Relaxed structures from a DFT study of the aqueous equilibrium [SnF(H2O)5]³⁺ + F⁻ ⇌ [SnF2(H2O)4]²⁺ + H2O

They can include metastable forms and fragments. Learned potentials proposed many of the starting structures.

A dissolved species (2 F, 10 H, 5 O and 1 Sn atoms, charge +2, singlet), relaxed in B3LYP-D4 in a continuum of water:
18
pbc="F F F"
Sn 0.009 0.002 0.085
F 0.751 -1.68 -0.544
F -0.743 1.706 0.637
O 0.042 -0.635 2.208
O -1.917 -1.013 0.5
O 1.957 0.517 0.987
O -1.322 0.221 -1.708
O 1.306 0.963 -1.474
H 0.702 -1.309 2.455
H -0.801 -0.901 2.619
H -2.582 -0.928 -0.208
H -1.873 -1.959 0.735
H 1.949 0.976 1.847
H 2.566 1.003 0.402
H -1.242 1.064 -2.191
H -1.235 -0.484 -2.376
H 1.279 0.544 -2.354
H 1.153 1.915 -1.622

A dissolved species (2 F, 8 H, 4 O and 1 Sn atoms, charge +2, singlet), relaxed in B3LYP-D4 in a continuum of water:
15
pbc="F F F"
Sn -0.079 -0.041 0.055
F -0.273 -1.237 -1.465
F 0.094 1.141 1.585
O 0.187 1.628 -1.25
O -0.447 -1.693 1.342
O 2.013 -0.446 0.1
O -2.177 0.314 0.061
H 0.784 2.343 -0.954
H -0.054 -2.555 1.099
H -2.703 -0.069 -0.669
H 2.593 0.208 0.538
H -2.48 1.236 0.183
H -0.301 -1.568 2.3
H 2.442 -0.699 -0.741
H 0.403 1.438 -2.184

A dissolved species (2 F, 10 H, 5 O and 1 Sn atoms, charge +2, singlet), relaxed in B3LYP-D4 in a continuum of water:
18
pbc="F F F"
Sn 0.025 -0.041 0.073
F 0.799 -1.725 -0.505
F -0.758 1.671 0.559
O 0.052 -0.77 2.164
O -1.921 -1.028 0.454
O 1.922 0.545 1.038
O -1.122 -0.131 -1.849
O 1.269 1.133 -1.385
H -0.619 -1.426 2.426
H 0.085 -0.098 2.87
H -2.488 -0.626 1.138
H -2.476 -1.148 -0.339
H 2.558 0.979 0.44
H 2.406 -0.141 1.533
H -1.682 0.646 -2.036
H -0.587 -0.277 -2.651
H 1.74 0.605 -2.056
H 0.795 1.832 -1.874

A dissolved species (2 F, 8 H, 4 O and 1 Sn atoms, charge +2, singlet), relaxed in B3LYP-D4 in a continuum of water:
15
pbc="F F F"
Sn -0.016 -0.061 0.041
F -0.219 -1.24 -1.488
F 0.179 1.102 1.584
O 0.455 1.562 -1.26
O -0.483 -1.679 1.342
O 2.052 -0.555 0.164
O -2.1 0.378 -0.011
H 0.27 2.468 -0.941
H -0.307 -2.587 1.025
H -2.562 0.298 -0.869
H 2.652 0.095 0.581
H -2.393 1.216 0.398
H -0.168 -1.627 2.265
H 2.494 -0.881 -0.645
H 0.146 1.511 -2.186

A dissolved species with 12 outer waters (2 F, 32 H, 16 O and 1 Sn atoms, charge +2, singlet), relaxed in B3LYP-D4 in a continuum of water:
51
pbc="F F F"
Sn 0.005 0.104 0.655
F -0.331 -0.755 -1.12
F 0.33 1.035 2.39
O -0.374 1.919 -0.327
O 0.425 -1.77 1.46
O 2.038 0.357 0.293
O -1.966 -0.128 1.293
H -0.052 2.781 0.097
H 1.213 -2.247 0.989
H -2.554 -0.796 0.809
H 2.404 1.312 0.345
H -2.507 0.746 1.42
H -0.357 -2.434 1.349
H 2.466 -0.152 -0.476
H -1.31 2.069 -0.69
O 3.129 -1.096 -1.541
H 2.776 -1.018 -2.44
H 4.116 -0.998 -1.612
O 0.476 4.087 0.836
H 0.264 4.93 0.406
H -0.08 4.033 1.653
O -2.785 -0.36 -2.196
H -2.907 -0.578 -3.132
H -1.838 -0.528 -1.995
O 2.228 -3.07 0.198
H 1.637 -3.71 -0.259
H 2.57 -2.47 -0.504
O 2.906 2.766 0.557
H 2.11 3.333 0.675
H 3.356 3.113 -0.229
O -2.797 2.196 -1.229
H -2.926 1.326 -1.683
H -2.932 2.881 -1.902
O -3.244 2.062 1.539
H -2.585 2.63 2.002
H -3.22 2.331 0.596
O 0.254 -4.76 -0.846
H 0.379 -5.718 -0.753
H 0.031 -4.628 -1.781
O -1.118 3.279 2.862
H -1.179 3.61 3.771
H -0.596 2.448 2.906
O -3.419 -1.854 -0.017
H -4.355 -1.914 0.231
H -3.386 -1.427 -0.908
O 5.813 -0.843 -1.571
H 6.132 -0.003 -1.937
H 6.272 -1.525 -2.087
O -1.409 -3.508 1.017
H -0.943 -4.013 0.313
H -2.156 -3.049 0.574

A dissolved species with 12 outer waters (2 F, 34 H, 17 O and 1 Sn atoms, charge +2, singlet), relaxed in B3LYP-D4 in a continuum of water:
54
pbc="F F F"
Sn 0.03 -0.513 -0.617
F 0.596 -2.324 -1.192
F -0.601 1.344 -0.272
O 0.32 -1.418 1.321
O -2.018 -0.966 0.046
O 1.912 0.253 0.173
O -1.305 -0.617 -2.409
O 1.264 0.218 -2.316
H -0.222 -2.239 1.529
H 0.159 -0.772 2.083
H -2.193 -0.975 1.03
H -2.683 -0.318 -0.34
H 2.054 1.234 0.061
H 2.264 0 1.079
H -1.599 0.31 -2.646
H -0.826 -0.941 -3.218
H 1.061 -0.231 -3.178
H 1.122 1.201 -2.463
O 0.077 2.67 1.95
H -0.514 3.391 2.219
H -0.338 2.267 1.156
O 1.919 -0.336 4.918
H 1.887 -1.19 5.378
H 2.271 0.291 5.57
O -0.206 0.253 3.275
H 0.487 0.113 3.961
H -0.082 1.167 2.925
O 3.167 -0.274 2.421
H 3.672 -1.096 2.327
H 2.734 -0.336 3.302
O -3.682 0.892 -0.875
H -3.16 1.386 -1.544
H -4.459 0.563 -1.351
O 0.389 -1.252 -4.394
H 0.755 -2.167 -4.279
H 0.332 -1.07 -5.343
O 2.058 2.933 0.012
H 1.492 3.095 0.8
H 2.892 3.4 0.171
O 0.762 2.821 -2.434
H 1.204 3.366 -3.103
H 1.199 3.034 -1.575
O -1.189 -3.433 2.125
H -1.609 -3.955 1.425
H -1.88 -2.807 2.43
O -2.527 -1.063 2.683
H -1.81 -0.515 3.081
H -3.367 -0.705 3.006
O -1.908 1.952 -2.817
H -2.182 2.25 -3.697
H -1.031 2.364 -2.648
O 1.369 -3.596 -3.496
H 1.111 -3.271 -2.609
H 0.83 -4.389 -3.641
